Relaxed structures: Pnma PdSi(101) on R-3c Ga2O3(0001)

3 cells of PdSi(101) on 4 of Ga2O3(0001), with [10-1] along [10-10]; the film is strained by +3.8% and −2.6% in the plane and +0.2% along its normal. The learned potential PET-MAD placed the film on the substrate, for up to three pairs of terminations. DFT then relaxed up to 6 Å on each side of the interface, with the rest of the substrate held and the rest of the film rigid, and the same atoms of each slab alone.

The interface (64 Ga, 96 O, 36 Pd and 36 Si atoms), relaxed in r2SCAN+rVV10:
232
Lattice="0 8.6351 0 -9.971 0 0 0 0 43.2" pbc="T T F"
Ga -4.986 2.878 7.206
Ga 0 2.878 7.206
Ga -7.479 7.196 7.206
Ga -2.493 7.196 7.206
O -8.417 0.06 7.341
O -3.431 0.06 7.341
O -5.816 1.317 7.342
O -0.831 1.317 7.342
O -8.205 2.94 7.34
O -3.219 2.94 7.34
O -5.924 4.377 7.341
O -0.939 4.377 7.341
O -8.309 5.634 7.342
O -3.324 5.634 7.342
O -5.712 7.258 7.34
O -0.726 7.258 7.34
Ga -7.479 1.438 8.23
Ga -2.494 1.438 8.23
Ga -4.987 5.756 8.23
Ga -0.001 5.756 8.23
Ga -4.986 0 8.583
Ga -0.001 0 8.583
Ga -7.479 4.318 8.583
Ga -2.493 4.318 8.583
O -6.703 0.106 9.58
O -1.718 0.106 9.58
O -9.019 1.434 9.581
O -4.033 1.434 9.581
O -6.713 2.776 9.58
O -1.727 2.776 9.58
O -9.196 4.424 9.58
O -4.21 4.424 9.58
O -6.526 5.751 9.581
O -1.541 5.751 9.581
O -9.206 7.094 9.58
O -4.22 7.094 9.58
Ga -4.986 2.879 10.437
Ga -0.001 2.879 10.437
Ga -7.479 7.196 10.437
Ga -2.494 7.196 10.437
Ga -7.479 1.44 10.999
Ga -2.493 1.44 10.999
Ga -4.986 5.757 10.999
Ga 0 5.757 10.999
O -5.742 1.568 11.831
O -0.756 1.568 11.831
O -8.458 2.878 11.831
O -3.473 2.878 11.831
O -5.742 4.188 11.831
O -0.756 4.188 11.831
O -8.235 5.886 11.831
O -3.249 5.886 11.831
O -5.966 7.196 11.831
O -0.98 7.196 11.831
O -8.235 8.506 11.831
O -3.249 8.506 11.831
Ga -4.986 0 12.655
Ga 0 0 12.655
Ga -7.478 4.318 12.655
Ga -2.493 4.318 12.655
Ga -4.986 2.878 13.243
Ga 0 2.878 13.243
Ga -7.478 7.196 13.243
Ga -2.493 7.196 13.243
O -6.498 0 14.067
O -1.513 0 14.067
O -9.215 1.31 14.067
O -4.229 1.31 14.067
O -6.722 3.008 14.067
O -1.736 3.008 14.067
O -8.991 4.318 14.067
O -4.005 4.318 14.067
O -6.722 5.628 14.067
O -1.736 5.628 14.067
O -9.215 7.325 14.067
O -4.229 7.325 14.067
Ga -7.478 1.439 14.892
Ga -2.493 1.439 14.892
Ga -4.986 5.757 14.892
Ga 0 5.757 14.892
Ga -4.986 0 15.48
Ga 0 0 15.48
Ga -7.478 4.318 15.48
Ga -2.493 4.318 15.48
O -8.235 0.129 16.304
O -3.249 0.129 16.304
O -5.966 1.439 16.304
O -0.98 1.439 16.304
O -8.235 2.749 16.304
O -3.249 2.749 16.304
O -5.742 4.447 16.304
O -0.756 4.447 16.304
O -8.458 5.757 16.304
O -3.473 5.757 16.304
O -5.742 7.067 16.304
O -0.756 7.067 16.304
Ga -4.986 2.878 17.128
Ga 0 2.878 17.128
Ga -7.478 7.196 17.128
Ga -2.493 7.196 17.128
Ga -7.478 1.439 17.717
Ga -2.493 1.439 17.717
Ga -4.986 5.757 17.717
Ga 0 5.757 17.717
O -9.214 1.57 18.527
O -4.226 1.569 18.523
O -6.495 2.881 18.524
O -1.514 2.883 18.528
O -9.21 4.197 18.538
O -4.226 4.188 18.537
O -6.739 5.878 18.538
O -1.734 5.89 18.547
O -8.996 7.194 18.545
O -4.002 7.2 18.533
O -6.731 8.501 18.523
O -1.727 8.494 18.54
Ga -9.964 0.005 19.328
Ga -4.993 0.005 19.322
Ga -7.471 4.302 19.339
Ga -2.495 4.319 19.352
Ga -0.007 2.865 19.937
Ga -4.981 2.891 19.955
Ga -7.478 7.193 19.958
Ga -2.491 7.2 19.958
O -5.761 1.329 20.72
O -0.787 1.308 20.738
O -0.974 4.302 20.75
O -5.741 7.288 20.737
O -8.451 0.004 20.78
O -3.425 0.037 20.77
O -8.249 3.02 20.752
O -3.258 2.976 20.795
O -5.953 4.356 20.759
O -3.26 5.626 20.774
O -0.735 7.278 20.84
O -8.287 5.691 20.864
Ga -7.47 1.474 21.725
Ga -4.977 5.747 21.736
Ga -0.063 5.677 21.692
Ga -2.48 1.456 21.792
Ga -4.965 0.033 22.047
Ga -9.96 0.057 22.063
Ga -7.503 4.331 22.117
Ga -2.516 4.283 22.133
O -6.637 0.154 22.888
O -6.753 2.832 22.937
O -4.281 7.134 22.911
O -1.636 0.111 22.997
O -9.02 1.422 22.965
O -1.704 2.817 22.985
O -1.554 5.702 22.997
O -4.076 1.388 23.065
O -4.151 4.422 23.083
O -9.168 4.495 23.074
O -6.534 5.659 23.059
Ga -2.542 7.189 23.403
O -9.165 7.306 23.355
Ga -9.951 2.874 23.591
Ga -5.049 2.884 23.583
Ga -7.23 7.248 23.575
Si -9.511 7.493 25.027
Pd -9.424 5.103 25.434
Pd -5.968 5.152 25.423
Pd -7.974 0.732 25.474
Pd -1.043 0.705 25.491
Pd -4.282 0.767 25.475
Pd -2.703 5.019 25.473
Si -6.081 7.713 25.749
Si -2.694 7.578 25.815
Si -5.911 2.684 26.042
Si -2.672 2.643 26.059
Si -9.485 2.652 26.111
Si -7.679 4.708 26.998
Si -4.386 4.65 27.083
Si -1.041 4.65 27.095
Si -7.727 8.405 27.604
Si -1.041 8.349 27.667
Si -4.373 8.403 27.651
Pd -7.655 2.288 27.86
Pd -9.326 6.548 27.945
Pd -6.046 6.576 27.942
Pd -4.34 2.248 27.966
Pd -1.1 2.226 27.99
Pd -2.753 6.524 27.983
Pd -9.334 0.412 29.477
Pd -6.04 0.423 29.511
Pd -2.712 0.413 29.531
Pd -7.68 4.711 29.49
Pd -4.411 4.741 29.538
Pd -1.029 4.737 29.529
Si -9.337 2.887 29.717
Si -6.039 2.881 29.722
Si -2.719 2.91 29.755
Si -9.358 6.593 30.325
Si -6.034 6.593 30.325
Si -2.711 6.593 30.325
Si -7.696 8.585 31.24
Si -4.373 8.585 31.24
Si -1.049 8.585 31.24
Si -7.697 3.645 31.799
Si -4.373 3.645 31.799
Si -1.05 3.645 31.799
Pd -9.357 1.801 32.049
Pd -6.034 1.801 32.049
Pd -2.71 1.801 32.049
Pd -7.698 6.139 32.06
Pd -4.374 6.139 32.06
Pd -1.05 6.139 32.06
Pd -9.36 4.281 33.568
Pd -6.036 4.281 33.568
Pd -2.712 4.281 33.568
Pd -7.692 8.597 33.596
Pd -4.369 8.597 33.596
Pd -1.045 8.597 33.596
Si -9.355 6.82 33.916
Si -6.032 6.82 33.916
Si -2.708 6.82 33.916
Si -9.361 1.933 34.484
Si -6.038 1.933 34.484
Si -2.714 1.933 34.484
Si -7.698 3.861 35.507
Si -4.374 3.861 35.507
Si -1.05 3.861 35.507
Pd -7.701 1.403 36.034
Pd -4.377 1.403 36.034
Pd -1.054 1.403 36.034
Pd -9.364 5.747 36.013
Pd -6.04 5.747 36.013
Pd -2.717 5.747 36.013
Si -7.698 7.577 35.967
Si -4.375 7.577 35.967
Si -1.051 7.577 35.967

The strained slab of Pnma PdSi(101) alone (36 Pd and 36 Si atoms), relaxed in r2SCAN+rVV10:
72
Lattice="0 8.6351 0 -9.971 0 0 0 0 24" pbc="T T F"
Pd -7.698 0.784 6.717
Pd -4.373 0.784 6.717
Pd -1.051 0.783 6.717
Pd -9.36 5.139 6.746
Pd -6.036 5.139 6.746
Pd -2.712 5.139 6.746
Si -9.36 7.604 6.798
Si -6.036 7.604 6.798
Si -2.712 7.604 6.798
Si -9.36 2.682 7.205
Si -6.036 2.682 7.205
Si -2.712 2.682 7.205
Si -7.698 4.607 8.281
Si -4.374 4.607 8.281
Si -1.051 4.606 8.281
Si -7.697 8.371 8.845
Si -4.374 8.371 8.845
Si -1.05 8.37 8.845
Pd -7.698 2.235 9.178
Pd -4.374 2.235 9.178
Pd -1.05 2.235 9.178
Pd -9.359 6.595 9.182
Pd -6.036 6.595 9.182
Pd -2.713 6.595 9.182
Pd -9.36 0.407 10.738
Pd -6.037 0.407 10.738
Pd -2.713 0.407 10.738
Pd -7.698 4.729 10.73
Pd -4.374 4.729 10.73
Pd -1.051 4.729 10.73
Si -9.36 2.882 10.941
Si -6.036 2.882 10.941
Si -2.712 2.882 10.941
Si -9.36 6.587 11.543
Si -6.036 6.587 11.543
Si -2.713 6.587 11.543
Si -7.698 8.579 12.459
Si -4.375 8.579 12.459
Si -1.051 8.579 12.459
Si -7.699 3.639 13.017
Si -4.375 3.639 13.017
Si -1.052 3.639 13.017
Pd -9.359 1.795 13.268
Pd -6.036 1.795 13.268
Pd -2.712 1.795 13.268
Pd -7.7 6.133 13.279
Pd -4.376 6.133 13.279
Pd -1.052 6.133 13.279
Pd -9.362 4.275 14.787
Pd -6.038 4.275 14.787
Pd -2.714 4.275 14.787
Pd -7.694 8.591 14.815
Pd -4.371 8.591 14.815
Pd -1.047 8.591 14.815
Si -9.357 6.814 15.135
Si -6.034 6.814 15.135
Si -2.71 6.814 15.135
Si -9.363 1.927 15.703
Si -6.04 1.927 15.703
Si -2.716 1.927 15.703
Si -7.7 3.855 16.725
Si -4.376 3.855 16.725
Si -1.052 3.855 16.725
Pd -9.366 5.741 17.232
Pd -6.042 5.741 17.232
Pd -2.719 5.741 17.232
Si -7.7 7.571 17.186
Si -4.377 7.571 17.186
Si -1.053 7.571 17.186
Pd -7.703 1.397 17.253
Pd -4.379 1.397 17.253
Pd -1.056 1.397 17.253
